Relaxed structures: Pm-3n W(111) on Fm-3m ThO2(111)

1 cell of W(111) on 3 of ThO2(111), with [10-1] along [1-21]; the film is strained by −3.9% and −3.9% in the plane and +4.0% along its normal. The learned potential PET-MAD placed the film on the substrate, for up to three pairs of terminations. DFT then relaxed up to 6 Å on each side of the interface, with the rest of the substrate held and the rest of the film rigid, and the same atoms of each slab alone.

The interface (O36Th18W32), relaxed in r2SCAN+rVV10:
86
Lattice="0 6.8458 0 -5.9287 -3.4229 0 0 0 44.8" pbc="T T F"
O -3.957 0.001 7.184
O -0.005 0.001 7.184
O -1.981 3.424 7.184
Th -3.955 -2.283 7.92
Th -1.979 1.14 7.92
Th -0.003 4.563 7.92
O -1.977 -1.138 8.76
O -3.954 2.284 8.76
O -0.001 2.284 8.76
O -3.952 -2.282 10.271
O -1.976 1.141 10.271
O 0 4.563 10.271
Th -1.978 -1.141 11.089
Th -3.955 2.282 11.089
Th -0.002 2.282 11.089
O -3.952 0 11.905
O 0 0 11.905
O -1.976 3.423 11.905
O -1.976 -1.141 13.519
O -3.952 2.282 13.519
O 0 2.282 13.519
Th -3.952 0 14.326
Th 0 0 14.326
Th -1.976 3.423 14.326
O -3.952 -2.282 15.133
O -1.976 1.141 15.133
O 0 4.564 15.133
O -3.952 0 16.746
O 0 0 16.746
O -1.976 3.423 16.746
Th -3.952 -2.282 17.553
Th -1.976 1.141 17.553
Th 0 4.564 17.553
O -1.976 -1.141 18.36
O -3.952 2.282 18.36
O 0 2.282 18.36
O -5.926 1.14 19.974
O -1.977 1.143 19.974
O -3.954 4.562 19.974
Th -1.976 -1.141 20.77
Th -3.952 2.282 20.791
Th 0 2.282 20.778
O -3.946 -0.015 21.598
O -0.016 0.002 21.598
O -1.966 3.436 21.598
O -3.952 2.282 23.143
O -1.976 -1.141 23.195
O 0 2.282 23.181
Th -3.944 -0.027 23.995
Th -0.027 0.005 23.996
Th -1.956 3.444 23.996
O -4.031 -2.32 24.734
O -5.856 1.093 24.735
O -1.97 1.228 24.735
W -2.613 1.289 26.658
W -5.475 1.62 26.66
W -3.759 3.934 26.656
W -1.973 5.701 27.421
W -5.87 -2.819 28.115
W -4.501 -0.254 28.122
W -1.476 3.071 28.118
W -3.947 2.282 28.968
W -3.459 -1.983 29.66
W -1.957 0.567 29.658
W -0.499 4.837 29.661
W -5.924 -1.141 30.421
W -3.944 0.565 31.185
W -5.438 3.14 31.186
W -2.46 3.145 31.189
W -1.971 5.706 31.951
W -4.427 -1.998 32.707
W -1.486 1.411 32.707
W -0.004 4.007 32.707
W -3.949 2.282 33.46
W -3.443 -0.277 34.226
W -1.985 4 34.226
W -0.489 6.545 34.228
W -5.927 -1.142 34.9
W -5.388 1.374 35.758
W -2.443 1.487 35.755
W -4.015 3.983 35.75
W -1.975 5.704 36.529
W -4.447 -0.5 37.201
W -0.177 0.671 37.197
W -1.298 3.242 37.195
W -3.955 2.285 37.689

The strained slab of Pm-3n W(111) alone (W32), relaxed in r2SCAN+rVV10:
32
Lattice="0 6.8458 0 -5.9287 -3.4229 0 0 0 24" pbc="T T F"
W -2.709 1.283 6.522
W -5.425 1.72 6.512
W -3.702 3.859 6.516
W -1.97 5.705 7.131
W -5.872 -2.802 7.874
W -4.511 -0.261 7.869
W -1.457 3.072 7.868
W -3.947 2.283 8.748
W -3.453 -1.966 9.413
W -1.945 0.554 9.416
W -0.513 4.834 9.417
W -5.925 -1.138 10.193
W -3.941 0.565 10.951
W -5.437 3.14 10.951
W -2.459 3.147 10.95
W -1.971 5.706 11.711
W -4.426 -1.997 12.467
W -1.485 1.412 12.468
W -0.003 4.008 12.467
W -3.948 2.283 13.22
W -3.442 -0.276 13.987
W -1.984 4.001 13.986
W -0.488 6.546 13.989
W -5.926 -1.141 14.66
W -5.387 1.375 15.518
W -2.442 1.488 15.516
W -4.014 3.984 15.511
W -1.974 5.705 16.29
W -4.446 -0.499 16.961
W -0.175 0.672 16.957
W -1.297 3.243 16.956
W -3.954 2.286 17.449

The interface (O36Th18W32), relaxed in r2SCAN+rVV10:
86
Lattice="0 6.8458 0 -5.9287 -3.4229 0 0 0 43.2" pbc="T T F"
O -3.957 0.001 6.544
O -0.005 0.001 6.544
O -1.981 3.424 6.544
Th -3.955 -2.283 7.279
Th -1.979 1.14 7.279
Th -0.003 4.563 7.279
O -1.977 -1.138 8.12
O -3.954 2.284 8.12
O -0.001 2.284 8.12
O -3.952 -2.282 9.63
O -1.976 1.141 9.63
O 0 4.563 9.63
Th -1.978 -1.141 10.448
Th -3.955 2.282 10.448
Th -0.002 2.282 10.448
O -3.952 0 11.265
O 0 0 11.265
O -1.976 3.423 11.265
O -1.976 -1.141 12.879
O -3.952 2.282 12.879
O 0 2.282 12.879
Th -3.952 0 13.686
Th 0 0 13.686
Th -1.976 3.423 13.686
O -3.952 -2.282 14.492
O -1.976 1.141 14.492
O 0 4.564 14.492
O -3.952 0 16.106
O 0 0 16.106
O -1.976 3.423 16.106
Th -3.952 -2.282 16.913
Th -1.976 1.141 16.913
Th 0 4.564 16.913
O -1.976 -1.141 17.719
O -3.952 2.282 17.719
O 0 2.282 17.719
O -3.957 -2.282 19.33
O -5.926 1.14 19.334
O -1.974 1.14 19.333
Th -5.907 -1.153 20.148
Th -1.975 -1.114 20.129
Th -3.976 2.265 20.142
O -1.996 3.44 20.924
O -3.93 -0.007 20.965
O -0.001 6.833 20.968
O -5.896 -1.158 22.502
O -1.96 -1.085 22.582
O -3.988 2.23 22.555
Th -2.04 3.466 23.244
Th -3.933 -0.021 23.439
Th -0.015 0.025 23.438
O -3.94 4.505 24.079
O -1.838 1.359 24.272
O -0.005 4.33 24.275
W -0.47 2.584 25.727
W -3.868 4.112 26.134
W -2.727 1.364 26.227
W -5.577 1.705 26.186
W -2.067 -1.045 26.993
W -0.046 0.744 27.61
W -4.61 -0.089 27.709
W -1.657 3.216 27.829
W -4.084 2.429 28.526
W -3.594 -1.851 29.234
W -2.076 0.689 29.221
W -0.605 4.998 29.273
W -0.112 2.412 30.018
W -4.062 0.706 30.774
W -5.549 3.289 30.779
W -2.583 3.281 30.779
W -2.092 -0.998 31.537
W -4.551 -1.859 32.307
W -1.609 1.562 32.308
W -0.117 4.151 32.306
W -4.068 2.425 33.031
W -0.614 -0.175 33.802
W -3.543 -0.131 33.801
W -2.115 4.159 33.803
W -0.117 2.425 34.473
W -5.479 1.529 35.327
W -2.587 1.649 35.327
W -4.137 4.091 35.323
W -2.092 -0.996 36.113
W -4.566 -0.41 36.703
W -0.335 0.843 36.699
W -1.374 3.415 36.699

The strained slab of Pm-3n W(111) alone (W32), relaxed in r2SCAN+rVV10:
32
Lattice="0 6.8458 0 -5.9287 -3.4229 0 0 0 24" pbc="T T F"
W -5.905 -0.922 6.496
W -2.599 1.518 7.024
W -5.431 1.837 7.02
W -3.746 4.135 7.024
W -1.952 -0.929 7.688
W -5.856 -2.636 8.456
W -4.455 -0.03 8.454
W -1.484 3.301 8.458
W -3.93 2.494 9.304
W -3.433 -1.771 9.993
W -1.945 0.775 9.992
W -0.483 5.059 9.989
W -5.907 -0.928 10.767
W -3.939 0.775 11.527
W -2.435 3.348 11.527
W -5.416 3.364 11.526
W -1.955 -0.929 12.282
W -4.414 -1.79 13.053
W -5.908 0.796 13.052
W -1.472 1.63 13.054
W -3.931 2.494 13.777
W -3.407 -0.063 14.547
W -0.477 -0.107 14.548
W -1.978 4.228 14.55
W -5.908 -0.93 15.219
W -5.342 1.598 16.073
W -2.45 1.717 16.072
W -4 4.16 16.069
W -1.955 -0.927 16.859
W -4.429 -0.341 17.448
W -0.198 0.911 17.445
W -1.238 3.483 17.445
